Relaxed structures from a DFT study of one Mo atom on free-standing monolayer 1H-MoSe2 with a vacancy of one Mo and all its six Se neighbours

They can include metastable forms and reference structures, such as a clean host or a free molecule. Learned potentials proposed many of the starting structures, and made any amorphous part.

A slab (Mo27Se48, net moment 2 μB), relaxed in r2SCAN+rVV10:
75
Lattice="14.8664 8.5831 0 -14.8664 8.5831 0 0 0 17" pbc="T T F"
Se 1.155 0.766 6.805
Se 1.698 4.557 6.85
Se 4.983 4.814 6.767
Se -1.515 4.851 6.751
Se 10.025 7.577 6.776
Se 0.094 7.68 6.844
Se -8.242 10.467 6.781
Se -4.895 10.523 6.847
Se 5.074 10.525 6.837
Se -1.566 10.585 6.838
Se -6.579 13.338 6.837
Se -3.222 13.443 6.832
Se 3.353 13.436 6.823
Se -0.008 13.743 6.848
Se -2.626 1.555 6.893
Se -4.8 4.704 6.873
Se -8.211 4.83 6.863
Se -6.613 7.646 6.873
Se 3.356 7.637 6.87
Se -3.238 7.677 6.856
Se 6.707 7.661 6.855
Se -10.224 7.817 6.907
Se 8.49 10.511 6.88
Se 1.696 10.624 6.867
Mo -0.713 0.48 8.5
Mo -4.632 2.777 8.5
Mo 0.993 2.783 8.499
Mo 5.199 3.03 8.497
Mo -1.314 3.147 8.5
Mo -6.518 5.714 8.5
Mo -3.195 5.747 8.5
Mo 0.103 5.745 8.499
Mo 3.387 5.664 8.498
Mo 6.648 5.726 8.497
Mo -9.926 5.829 8.499
Mo -12.295 8.033 8.499
Mo 11.682 8.211 8.499
Mo -4.917 8.619 8.499
Mo 5.038 8.616 8.498
Mo 8.408 8.587 8.498
Mo -8.328 8.655 8.499
Mo -1.559 8.653 8.499
Mo 1.709 8.664 8.499
Mo -6.588 11.44 8.498
Mo -3.225 11.495 8.499
Mo 3.424 11.489 8.498
Mo 6.733 11.475 8.499
Mo 0.01 11.623 8.499
Mo -4.922 14.292 8.498
Mo 1.784 14.476 8.499
Mo -1.792 14.606 8.499
Se -2.624 1.553 10.107
Se 1.7 4.558 10.148
Se -4.801 4.704 10.127
Se -8.211 4.83 10.135
Se -6.614 7.646 10.126
Se 3.356 7.637 10.126
Se -3.238 7.677 10.144
Se 6.706 7.66 10.141
Se -10.223 7.817 10.091
Se 8.489 10.511 10.118
Se 1.697 10.624 10.13
Se 1.155 0.766 10.194
Se 4.984 4.813 10.228
Se -1.514 4.851 10.249
Se 10.024 7.577 10.222
Se 0.095 7.68 10.154
Se -8.243 10.468 10.215
Se -4.896 10.524 10.151
Se 5.074 10.524 10.16
Se -1.566 10.585 10.16
Se -6.58 13.338 10.159
Se -3.223 13.444 10.166
Se 3.353 13.436 10.175
Se -0.008 13.743 10.15

A slab (Mo27Se48), relaxed in r2SCAN+rVV10:
75
Lattice="14.8664 8.5831 0 -14.8664 8.5831 0 0 0 17" pbc="T T F"
Se 1.595 4.938 6.748
Se -9.941 7.587 6.743
Se -1.578 4.662 6.817
Se 8.141 4.722 6.838
Se 9.931 7.588 6.781
Se 3.276 7.723 6.839
Se -0.039 7.753 6.826
Se -1.704 10.569 6.845
Se 1.578 10.62 6.845
Se -3.407 13.352 6.786
Se 3.142 13.543 6.85
Se 2.865 1.74 6.851
Se -4.931 4.698 6.888
Se 4.845 4.729 6.864
Se -6.644 7.613 6.854
Se -3.32 7.58 6.877
Se 6.584 7.659 6.879
Se -8.435 10.469 6.866
Se -5.04 10.465 6.851
Se 8.306 10.492 6.889
Se 4.89 10.579 6.852
Se 6.573 13.35 6.868
Se -0.072 13.62 6.889
Mo 1.141 0.686 8.46
Mo 4.738 2.805 8.503
Mo -0.968 3.053 8.538
Mo 1.449 3.249 8.513
Mo -3.28 5.641 8.529
Mo -6.62 5.715 8.512
Mo 6.522 5.701 8.502
Mo 9.809 5.663 8.491
Mo 3.263 5.811 8.501
Mo -0.014 5.862 8.491
Mo 11.541 8.037 8.523
Mo -11.465 8.39 8.489
Mo -8.335 8.553 8.504
Mo -4.996 8.559 8.508
Mo -1.687 8.649 8.499
Mo 8.292 8.578 8.525
Mo 1.613 8.693 8.494
Mo 4.91 8.664 8.505
Mo -6.728 11.407 8.5
Mo 6.579 11.446 8.509
Mo -3.388 11.463 8.499
Mo -0.074 11.573 8.497
Mo 3.216 11.579 8.499
Mo 4.883 14.343 8.5
Mo -1.975 14.37 8.503
Mo 1.648 14.667 8.497
Se -0.877 16.637 8.544
Mo 9.895 11.442 8.586
Se -2.965 1.741 9.5
Se 2.841 1.72 10.135
Se 4.842 4.728 10.138
Se -3.312 7.606 10.149
Se 6.569 7.646 10.144
Se -8.434 10.47 10.139
Se -1.699 10.572 10.149
Se 1.575 10.616 10.147
Se 6.56 13.354 10.148
Se 3.137 13.539 10.144
Se -0.076 13.618 10.11
Se -1.528 4.726 10.222
Se 8.147 4.723 10.158
Se -4.951 4.75 10.193
Se 9.919 7.543 10.239
Se -6.651 7.621 10.164
Se 3.269 7.725 10.158
Se -0.033 7.754 10.162
Se -5.04 10.473 10.153
Se 8.255 10.486 10.185
Se 4.877 10.579 10.157
Se -3.411 13.347 10.21
Se 1.601 4.952 10.257
Se -9.953 7.589 10.253

A slab (Mo26Se48), relaxed in r2SCAN+rVV10:
74
Lattice="14.8664 8.5831 0 -14.8664 8.5831 0 0 0 17" pbc="T T F"
Se -1.583 4.697 6.769
Se 1.609 4.717 6.77
Se -8.233 4.759 6.807
Se -4.939 4.754 6.777
Se 8.244 4.76 6.847
Se -9.977 7.618 6.771
Se -3.3 7.614 6.811
Se 3.307 7.587 6.832
Se 6.637 7.622 6.832
Se 10.033 7.594 6.825
Se -6.643 7.654 6.832
Se 0.004 7.658 6.806
Se -4.947 10.52 6.832
Se -1.649 10.528 6.78
Se 1.648 10.512 6.777
Se 4.944 10.502 6.811
Se 8.294 10.475 6.781
Se 3.274 13.449 6.772
Se -3.273 13.477 6.827
Se 4.913 4.685 6.875
Se -8.353 10.496 6.875
Se 1.552 0.896 7.032
Se 11.816 10.321 7.138
Se -0.021 13.658 7.145
Mo -4.919 2.852 8.373
Mo 1.204 2.958 8.386
Mo -3.281 5.675 8.448
Mo -11.702 8.149 8.387
Mo 0.01 11.48 8.372
Mo 3.273 11.488 8.448
Mo -9.89 5.71 8.468
Mo -6.589 5.717 8.466
Mo -0.001 5.747 8.467
Mo 3.284 5.667 8.499
Mo 6.589 5.712 8.496
Mo 9.886 5.708 8.523
Mo -8.317 8.594 8.5
Mo -4.956 8.586 8.47
Mo -1.65 8.608 8.457
Mo 1.656 8.601 8.465
Mo 4.957 8.581 8.47
Mo 8.321 8.592 8.465
Mo -6.625 11.434 8.496
Mo 6.63 11.435 8.458
Mo -3.265 11.494 8.465
Mo 4.925 2.844 8.596
Mo -1.251 2.983 8.57
Mo 11.682 8.153 8.633
Mo -1.967 14.629 8.635
Mo 1.959 14.595 8.573
Se 3.045 1.76 9.818
Se -1.538 0.957 9.961
Se 0.058 15.367 9.959
Se -4.906 4.698 10.084
Se -8.229 4.752 10.119
Se -6.624 7.628 10.125
Se -3.296 7.606 10.102
Se 3.294 7.616 10.125
Se 0 7.665 10.118
Se 6.634 7.654 10.123
Se -4.921 10.502 10.123
Se 4.939 10.509 10.102
Se 8.35 10.501 10.084
Se -1.598 10.564 10.083
Se 1.615 10.569 10.083
Se 1.574 4.693 10.162
Se 8.214 4.743 10.162
Se -1.611 4.753 10.185
Se 4.934 4.758 10.183
Se -10.014 7.601 10.163
Se 9.951 7.607 10.23
Se -8.279 10.479 10.183
Se -3.303 13.399 10.231
Se 3.31 13.396 10.186
